Relaxed structures: Si0.6875Ge0.3125/Si0.59375Ge0.40625 on Si(001)

Each layer is strained to the substrate's lattice, and an alloy is one quasirandom cell.

A superlattice of the two layers (Ge34Si62), relaxed in r2SCAN:
96
Lattice="7.682 0 0 0 7.682 0 0 0 33.3364" pbc="T T T"
Si 0.008 0.001 0.647
Ge 3.834 0.015 0.703
Si 0.031 3.84 0.652
Si 3.807 3.828 0.672
Si 5.804 0.009 2.034
Ge 5.763 3.83 2.024
Si 1.915 3.862 2.054
Si 1.878 7.66 2.062
Si 1.888 5.764 3.431
Ge 5.796 5.789 3.441
Ge 1.911 1.917 3.452
Ge 5.772 1.89 3.476
Si 0.027 5.746 4.847
Ge 3.814 5.804 4.834
Si 0.006 1.935 4.874
Si 3.837 1.882 4.858
Si 0.004 3.846 6.208
Ge 3.839 3.821 6.222
Si 3.835 0.022 6.274
Ge 0.007 7.678 6.258
Si 5.741 0.001 7.649
Ge 1.888 3.839 7.649
Ge 5.796 3.843 7.644
Si 1.942 0.003 7.652
Si 1.914 1.894 9.026
Si 5.768 1.899 9.031
Si 1.918 5.789 9.023
Si 5.765 5.785 9.028
Si 0.007 1.902 10.392
Si 3.834 1.937 10.37
Si 3.838 5.746 10.366
Si 0.004 5.782 10.39
Si 0.028 3.84 11.719
Si 3.812 3.845 11.731
Si 0.004 0.003 11.778
Ge 3.838 7.679 11.766
Si 5.782 0.005 13.139
Ge 5.766 3.837 13.093
Si 1.914 3.859 13.113
Si 1.9 7.665 13.156
Ge 1.923 1.93 14.535
Si 1.895 5.752 14.502
Ge 5.789 5.777 14.534
Ge 5.759 1.906 14.557
Si 0.004 1.924 15.935
Ge 3.806 5.74 15.924
Si 0.035 5.757 15.915
Si 3.837 1.939 15.958
Ge 0.007 3.843 17.326
Si 3.834 3.824 17.336
Ge 0.012 7.678 17.324
Ge 3.831 0.017 17.36
Si 1.944 3.832 18.721
Si 5.739 3.861 18.699
Si 5.772 7.659 18.735
Si 1.911 0.007 18.757
Si 1.92 1.929 20.101
Ge 5.761 1.932 20.108
Si 5.776 5.747 20.086
Si 1.907 5.75 20.07
Si 0.012 5.725 21.442
Si 3.808 1.925 21.489
Si 0.032 1.954 21.481
Ge 3.831 5.756 21.479
Si 3.824 0.026 22.847
Ge 0.014 7.67 22.826
Si 3.804 3.814 22.869
Si 0.038 3.851 22.852
Ge 5.732 0.003 24.24
Ge 5.764 3.837 24.212
Si 1.919 3.841 24.265
Ge 1.947 7.681 24.294
Ge 5.782 1.929 25.685
Si 1.902 1.952 25.664
Si 1.954 5.728 25.659
Ge 5.723 5.751 25.68
Si 0.03 1.926 27.056
Ge 3.809 1.956 27.091
Si 3.806 5.726 27.086
Ge 0.033 5.759 27.051
Ge 0.015 0.029 28.481
Ge 0.011 3.814 28.484
Si 3.828 3.869 28.507
Ge 3.826 7.651 28.49
Si 1.917 0.004 29.906
Si 1.935 3.84 29.89
Si 5.747 3.86 29.854
Si 5.765 7.665 29.871
Si 1.889 5.76 31.235
Si 5.794 5.756 31.227
Si 1.927 1.924 31.254
Ge 5.753 1.928 31.259
Si 0.031 1.925 32.633
Si 3.808 1.938 32.644
Ge 3.84 5.743 32.599
Si 0.002 5.757 32.624
